Relaxed structures: Fm-3m Ar(110) on P42/m PdS(101)

3 cells of Ar(110) on 1 of PdS(101), with [1-1-2] along [010]; the film is strained by +3.0% and +1.7% in the plane and −1.5% along its normal. The learned potential PET-MAD placed the film on the substrate, for up to three pairs of terminations. DFT then relaxed up to 6 Å on each side of the interface, with the rest of the substrate held and the rest of the film rigid, and the same atoms of each slab alone.

The interface (Ar30Pd40S40), relaxed in r2SCAN+rVV10:
110
Lattice="6.4478 0 0 0 9.2379 0 0 0 56" pbc="T T F"
S 1.896 0.77 7.244
S 1.381 5.468 7.281
Pd 1.665 7.708 7.3
Pd 0.052 1.607 8.328
Pd 3.033 4.193 8.308
S 5.175 7.109 8.948
S 4.441 2.472 9.035
Pd 3.271 0.489 9.142
Pd 6.396 5.137 9.11
S 1.225 3.232 9.369
S 2.019 7.823 9.491
Pd 3.462 6.207 10.324
Pd 6.432 8.526 10.373
S 4.454 0.266 11.138
S 5.219 4.881 11.105
Pd 4.763 2.59 11.358
Pd 1.666 2.892 11.645
S 1.25 0.599 11.877
S 1.991 5.206 11.866
Pd 0 6.159 12.653
Pd 3.022 8.502 12.688
S 5.201 2.306 13.638
S 4.464 6.93 13.643
Pd 0 0.355 13.808
Pd 3.224 4.974 13.808
S 1.984 3.019 13.972
S 1.247 7.643 13.977
Pd 3.426 1.447 14.927
Pd 0 3.79 14.962
S 5.201 0.136 15.753
S 4.464 4.76 15.758
Pd 4.787 7.084 15.972
Pd 1.661 7.366 16.261
S 1.984 0.452 16.474
S 1.247 5.075 16.479
Pd 0 1.421 17.271
Pd 3.022 3.765 17.305
S 4.464 2.192 18.261
S 5.201 6.807 18.256
Pd 3.224 0.237 18.425
Pd 0 4.856 18.425
S 1.247 2.905 18.594
S 1.984 7.52 18.589
Pd 3.426 5.947 19.544
Pd 0 8.29 19.579
S 4.464 0.022 20.375
S 5.201 4.637 20.371
Pd 4.787 2.346 20.589
Pd 1.661 2.628 20.878
S 1.247 0.338 21.097
S 1.984 4.952 21.092
Pd 0 5.922 21.888
Pd 3.022 8.265 21.923
S 5.201 2.069 22.873
S 4.464 6.693 22.878
Pd 0 0.118 23.042
Pd 3.224 4.737 23.042
S 1.984 2.782 23.207
S 1.247 7.406 23.212
Pd 3.426 1.21 24.162
Pd 0 3.553 24.197
S 4.46 4.513 24.999
S 5.193 9.12 24.983
Pd 4.762 6.836 25.219
Pd 1.68 7.131 25.494
S 1.982 0.22 25.704
S 1.228 4.836 25.742
Pd 0.009 1.214 26.473
Pd 2.988 3.526 26.545
S 4.428 1.92 27.389
S 5.209 6.487 27.501
Pd 3.174 0.005 27.68
Pd 0.052 4.598 27.739
S 1.992 7.256 27.814
S 1.271 2.626 27.885
Pd 6.372 8.1 28.548
Pd 3.426 5.575 28.604
Pd 4.767 2.04 29.586
S 5.103 4.3 29.606
S 4.51 8.95 29.59
Ar 1.467 1.072 31.255
Ar 1.995 4.673 31.304
Ar 6.266 7.285 32.197
Ar 4.734 1.922 32.496
Ar 3.034 7.949 33.399
Ar 6.378 4.472 34.237
Ar 2.086 1.836 34.995
Ar 5.795 8.698 35.623
Ar 3.298 5.277 35.675
Ar 4.652 2.439 37.526
Ar 0.354 5.519 37.526
Ar 2.503 8.598 37.526
Ar 1.428 2.439 39.329
Ar 3.577 5.519 39.329
Ar 5.727 8.598 39.329
Ar 4.652 2.439 41.132
Ar 0.354 5.519 41.132
Ar 2.503 8.598 41.132
Ar 1.428 2.439 42.935
Ar 3.577 5.519 42.935
Ar 5.727 8.598 42.935
Ar 4.646 2.436 44.884
Ar 0.348 5.516 44.884
Ar 2.497 8.595 44.884
Ar 1.417 2.438 46.8
Ar 3.566 5.517 46.8
Ar 5.715 8.596 46.8
Ar 4.651 2.457 48.627
Ar 0.353 5.536 48.627
Ar 2.502 8.616 48.627

The strained slab of Fm-3m Ar(110) alone (Ar30), relaxed in r2SCAN+rVV10:
30
Lattice="6.4478 0 0 0 9.2379 0 0 0 30.24" pbc="T T F"
Ar 1.479 2.553 6.77
Ar 3.628 5.626 6.76
Ar 5.786 8.721 6.758
Ar 4.702 2.533 8.613
Ar 0.402 5.613 8.612
Ar 2.554 8.69 8.617
Ar 1.489 2.546 10.512
Ar 3.638 5.617 10.512
Ar 5.789 8.703 10.506
Ar 4.726 2.547 12.382
Ar 0.427 5.626 12.382
Ar 2.576 8.705 12.382
Ar 1.502 2.547 14.185
Ar 3.651 5.626 14.185
Ar 5.8 8.705 14.185
Ar 4.726 2.547 15.988
Ar 0.427 5.626 15.988
Ar 2.576 8.705 15.988
Ar 1.502 2.547 17.791
Ar 3.651 5.626 17.791
Ar 5.8 8.705 17.791
Ar 4.72 2.544 19.74
Ar 0.421 5.623 19.74
Ar 2.571 8.702 19.74
Ar 1.49 2.545 21.656
Ar 3.639 5.624 21.656
Ar 5.789 8.704 21.656
Ar 4.725 2.565 23.482
Ar 0.426 5.644 23.482
Ar 2.575 8.723 23.482

The interface (Ar30Pd40S40), relaxed in r2SCAN+rVV10:
110
Lattice="6.4478 0 0 0 9.2379 0 0 0 56" pbc="T T F"
S 4.444 3.165 6.798
S 1.29 2.701 6.99
Pd 2.683 4.345 7.733
Pd 3.212 1.662 8.118
Pd 6.192 4.043 8.115
S 5.13 0.499 8.785
S 4.391 5.277 8.977
Pd 4.626 7.566 9.23
S 1.228 5.336 9.511
Pd 1.608 7.619 9.479
S 1.868 0.654 9.647
Pd 6.355 1.709 10.362
Pd 2.976 4.091 10.527
S 4.401 2.461 11.404
S 5.215 7.052 11.407
Pd 6.428 5.062 11.531
Pd 3.186 0.486 11.573
S 1.209 3.124 11.742
S 1.985 7.767 11.772
Pd 3.426 6.184 12.679
Pd 0 8.527 12.714
S 4.464 0.26 13.51
S 5.201 4.874 13.506
Pd 4.787 2.583 13.724
Pd 1.661 2.865 14.013
S 1.247 0.575 14.232
S 1.984 5.189 14.227
Pd 0 6.159 15.023
Pd 3.022 8.502 15.058
S 5.201 2.306 16.008
S 4.464 6.93 16.013
Pd 0 0.355 16.177
Pd 3.224 4.974 16.177
S 1.984 3.019 16.342
S 1.247 7.643 16.347
Pd 3.426 1.447 17.297
Pd 0 3.79 17.332
S 5.201 0.136 18.123
S 4.464 4.76 18.128
Pd 4.787 7.084 18.341
Pd 1.661 7.366 18.631
S 1.984 0.452 18.844
S 1.247 5.075 18.849
Pd 0 1.421 19.64
Pd 3.022 3.765 19.675
S 4.464 2.192 20.63
S 5.201 6.807 20.625
Pd 3.224 0.237 20.795
Pd 0 4.856 20.795
S 1.247 2.905 20.964
S 1.984 7.52 20.959
Pd 3.426 5.947 21.914
Pd 0 8.29 21.949
S 4.464 0.022 22.745
S 5.201 4.637 22.74
Pd 4.787 2.346 22.959
Pd 1.661 2.628 23.248
S 1.247 0.338 23.466
S 1.984 4.952 23.462
Pd 0 5.922 24.258
Pd 3.022 8.265 24.293
S 5.16 2.095 25.239
S 4.444 6.663 25.224
Pd 6.418 0.148 25.398
Pd 3.207 4.716 25.426
S 1.968 2.757 25.569
S 1.221 7.447 25.561
Pd 0.019 3.586 26.491
Pd 3.39 1.196 26.574
S 5.145 9.114 27.304
S 4.521 4.532 27.425
Pd 4.716 6.872 27.492
Pd 1.635 7.107 27.77
S 2.05 0.06 28.146
S 1.268 4.826 28.09
Pd 0.039 1.002 28.809
Pd 3.01 3.367 28.841
Pd 6.02 3.772 29.333
S 4.625 2.065 29.939
S 1.278 2.496 30.16
Ar 4.856 7.105 30.241
Ar 1.691 7.19 31.593
Ar 4.357 4.522 32.655
Ar 5.613 9.211 33.171
Ar 2.465 1.581 33.546
Ar 1.133 4.917 34.433
Ar 4.119 6.573 35.458
Ar 5.306 2.637 35.906
Ar 1.219 8.829 36.168
Ar 2.292 2.84 37.921
Ar 0.143 5.919 37.921
Ar 4.441 8.998 37.921
Ar 5.516 2.84 39.724
Ar 3.366 5.919 39.724
Ar 1.217 8.998 39.724
Ar 2.292 2.84 41.528
Ar 0.143 5.919 41.528
Ar 4.441 8.998 41.528
Ar 5.516 2.84 43.331
Ar 3.366 5.919 43.331
Ar 1.217 8.998 43.331
Ar 2.286 2.842 45.28
Ar 0.137 5.922 45.28
Ar 4.436 9.001 45.28
Ar 5.504 2.841 47.196
Ar 3.355 5.921 47.196
Ar 1.206 9 47.196
Ar 2.291 2.822 49.022
Ar 0.142 5.901 49.022
Ar 4.44 8.98 49.022
